Relaxed structures: P-3m1 Ta2C(10-10) on Pmc21 AlGaN2(010) [wurtzite (10-10)]

1 cell of Ta2C(10-10) on 1 of AlGaN2(010), with [1-210] along [100]; the film is strained by +3.1% and +1.2% in the plane and −1.7% along its normal. The learned potential PET-MAD placed the film on the substrate, for up to three pairs of terminations. DFT then relaxed up to 6 Å on each side of the interface, with the rest of the substrate held and the rest of the film rigid, and the same atoms of each slab alone.

The interface (8 Al, 5 C, 8 Ga, 16 N and 10 Ta atoms), relaxed in r2SCAN+rVV10:
47
Lattice="3.1415 0 0 0 5.0877 0 0 0 48" pbc="T T F"
N 0 1.965 7.079
Ga 3.141 0.17 7.292
Al 1.572 2.531 7.841
N 1.571 4.422 7.947
N 1.57 1.895 9.683
Al 1.571 0.012 9.767
Ga 3.141 2.53 10.61
N 3.141 4.499 10.592
Ga 0 0.002 12.45
N 0 1.963 12.479
Al 1.571 2.544 13.351
N 1.571 4.433 13.389
N 1.571 1.889 15.116
Al 1.571 0 15.154
N 0 4.507 16.026
Ga 0 2.546 16.055
Ga 0 0.002 17.885
N 0 1.963 17.914
Al 1.571 2.544 18.786
N 1.571 4.433 18.824
Al 1.571 0 20.589
N 1.571 1.889 20.552
Ga 0 2.546 21.49
N 0 4.507 21.461
Ga 0 0.01 23.306
N 0 1.966 23.352
Al 1.571 2.551 24.236
N 1.571 4.439 24.226
N 1.571 1.876 25.999
Al 1.571 5.085 25.977
N 0.001 4.479 26.814
Ga 0.001 2.373 27.088
Ta 0.001 4.604 28.774
Ta 1.572 2.085 29.643
C 0.001 0.87 30.538
Ta 1.572 4.694 31.429
Ta 0.001 2.162 32.305
C 1.572 0.885 33.186
Ta 0.001 4.696 34.075
Ta 1.571 2.189 34.956
C 0.001 0.899 35.837
Ta 1.571 4.721 36.742
Ta 0 2.223 37.545
C 1.571 0.951 38.492
Ta 0.001 4.849 39.454
Ta 1.569 2.193 40.229
C 3.141 1.157 40.97

The slab of Pmc21 AlGaN2(010) [wurtzite (10-10)] alone (8 Al, 8 Ga and 16 N atoms), relaxed in r2SCAN+rVV10:
32
Lattice="3.1415 0 0 0 5.0877 0 0 0 33.6" pbc="T T F"
N 0 1.965 6.909
Ga 3.141 0.17 7.122
Al 1.572 2.531 7.671
N 1.571 4.422 7.777
N 1.57 1.895 9.513
Al 1.571 0.012 9.597
Ga 3.141 2.53 10.44
N 3.141 4.499 10.422
Ga 0 0.002 12.28
N 0 1.963 12.309
Al 1.571 2.544 13.181
N 1.571 4.433 13.218
N 1.571 1.889 14.946
Al 1.571 0 14.984
Ga 0 2.546 15.885
N 0 4.507 15.856
Ga 0 0.002 17.715
N 0 1.963 17.744
Al 1.571 2.544 18.616
N 1.571 4.433 18.654
Al 1.571 0 20.419
N 1.571 1.889 20.381
Ga 0 2.546 21.32
N 0 4.507 21.291
N 0 1.956 23.176
Ga 0 5.077 23.162
Al 1.571 2.555 24.009
N 1.571 4.439 24.084
N 1.571 1.873 25.825
Al 1.571 5.069 25.934
Ga 0 2.703 26.489
N 0 4.498 26.688

The strained slab of P-3m1 Ta2C(10-10) alone (5 C and 10 Ta atoms), relaxed in r2SCAN+rVV10:
15
Lattice="3.1415 0 0 0 5.0877 0 0 0 25.6" pbc="T T F"
Ta 0.003 4.557 6.785
Ta 1.574 2.159 7.525
C 0.003 0.891 8.371
Ta 1.574 4.727 9.299
Ta 0.003 2.198 10.133
C 1.574 0.94 11.053
Ta 0.003 4.744 11.922
Ta 1.574 2.237 12.803
C 0.003 0.947 13.684
Ta 1.573 4.769 14.589
Ta 0.002 2.271 15.392
C 1.574 0.999 16.339
Ta 0.003 4.897 17.301
Ta 1.572 2.241 18.076
C 0.002 1.204 18.817

The interface (8 Al, 5 C, 8 Ga, 16 N and 10 Ta atoms), relaxed in r2SCAN+rVV10:
47
Lattice="3.1415 0 0 0 5.0877 0 0 0 48" pbc="T T F"
N 0 1.965 7.213
Ga 3.141 0.17 7.426
Al 1.572 2.531 7.975
N 1.571 4.422 8.081
N 1.57 1.895 9.817
Al 1.571 0.012 9.901
Ga 3.141 2.53 10.744
N 3.141 4.499 10.726
Ga 0 0.002 12.584
N 0 1.963 12.613
Al 1.571 2.544 13.485
N 1.571 4.433 13.523
Al 1.571 0 15.288
N 1.571 1.889 15.25
Ga 0 2.546 16.189
N 0 4.507 16.16
Ga 0 0.002 18.019
N 0 1.963 18.048
Al 1.571 2.544 18.92
N 1.571 4.433 18.958
Al 1.571 0 20.723
N 1.571 1.889 20.685
Ga 0 2.546 21.624
N 0 4.507 21.595
Ga 0.001 0.008 23.431
N 0.001 1.963 23.496
N 1.572 4.432 24.344
Al 1.572 2.544 24.386
Al 1.573 0 26.077
N 1.573 1.872 26.169
N 0.002 4.467 26.901
Ga 0.002 2.404 27.241
Ta 0.004 4.671 28.855
C 1.575 0.814 29.542
Ta 0.004 2.1 30.315
Ta 1.576 4.63 31.425
C 0.005 0.865 32.222
Ta 1.576 2.118 33.083
Ta 0.005 4.676 34.024
C 1.576 0.878 34.904
Ta 0.006 2.169 35.785
Ta 1.575 4.703 36.697
C 0.006 0.879 37.567
Ta 1.576 2.233 38.367
Ta 0.006 4.804 39.382
C 1.58 0.955 40.283
Ta 0.011 2.245 40.793

The strained slab of P-3m1 Ta2C(10-10) alone (5 C and 10 Ta atoms), relaxed in r2SCAN+rVV10:
15
Lattice="3.1415 0 0 0 5.0877 0 0 0 25.6" pbc="T T F"
Ta 0.01 4.583 6.872
C 1.581 0.798 7.393
Ta 0.01 2.022 8.307
Ta 1.58 4.593 9.303
C 0.01 0.847 10.139
Ta 1.58 2.111 11.005
Ta 0.009 4.646 11.919
C 1.58 0.849 12.8
Ta 0.01 2.14 13.68
Ta 1.579 4.674 14.592
C 0.01 0.85 15.463
Ta 1.581 2.204 16.263
Ta 0.011 4.775 17.278
C 1.585 0.925 18.178
Ta 0.016 2.216 18.689
